Relaxed structures: F-43m InSb(110) on I41/amd CaCrO4(100)

3 cells of InSb(110) on 2 of CaCrO4(100), with [001] along [001]; the film is strained by +4.2% and −4.2% in the plane and +0.5% along its normal. The learned potential PET-MAD placed the film on the substrate, for up to three pairs of terminations. DFT then relaxed up to 6 Å on each side of the interface, with the rest of the substrate held and the rest of the film rigid, and the same atoms of each slab alone.

The strained slab of F-43m InSb(110) alone (30 In and 30 Sb atoms), relaxed in r2SCAN+rVV10:
60
Lattice="6.2562 0 0 0 14.4345 0 0 0 34.56" pbc="T T F"
Sb 5.004 2.422 6.568
Sb 5.004 7.234 6.568
Sb 5.004 12.045 6.568
In 3.705 0.016 7.348
In 3.705 4.828 7.348
In 3.705 9.639 7.348
In 0.056 2.422 9.097
In 0.056 7.234 9.097
In 0.056 12.045 9.097
Sb 1.594 0.017 9.187
Sb 1.594 4.828 9.187
Sb 1.594 9.639 9.187
In 3.238 0.011 11.481
Sb 4.763 2.417 11.481
In 3.238 4.822 11.481
Sb 4.763 7.228 11.481
In 3.238 9.634 11.481
Sb 4.763 12.04 11.481
Sb 1.635 0.011 13.8
In 0.11 2.416 13.801
Sb 1.635 4.823 13.8
In 0.11 7.228 13.801
Sb 1.635 9.634 13.8
In 0.11 12.039 13.801
In 3.238 0.011 16.12
Sb 4.763 2.417 16.12
In 3.238 4.822 16.12
Sb 4.763 7.228 16.12
In 3.238 9.634 16.12
Sb 4.763 12.04 16.12
Sb 1.635 0.011 18.44
In 0.11 2.416 18.44
Sb 1.635 4.823 18.44
In 0.11 7.228 18.44
Sb 1.635 9.634 18.44
In 0.11 12.039 18.44
In 3.238 0.011 20.76
Sb 4.763 2.417 20.76
In 3.238 4.822 20.76
Sb 4.763 7.228 20.76
In 3.238 9.634 20.76
Sb 4.763 12.04 20.76
Sb 1.635 0.011 23.08
In 0.11 2.416 23.08
Sb 1.635 4.823 23.08
In 0.11 7.228 23.08
Sb 1.635 9.634 23.08
In 0.11 12.039 23.08
Sb 4.722 2.422 25.373
Sb 4.722 7.234 25.373
Sb 4.722 12.045 25.373
In 3.184 0.017 25.462
In 3.184 4.828 25.462
In 3.184 9.639 25.462
In 0.578 2.422 27.212
In 0.578 7.234 27.212
In 0.578 12.045 27.212
Sb 1.876 0.017 27.992
Sb 1.876 4.828 27.992
Sb 1.876 9.639 27.992
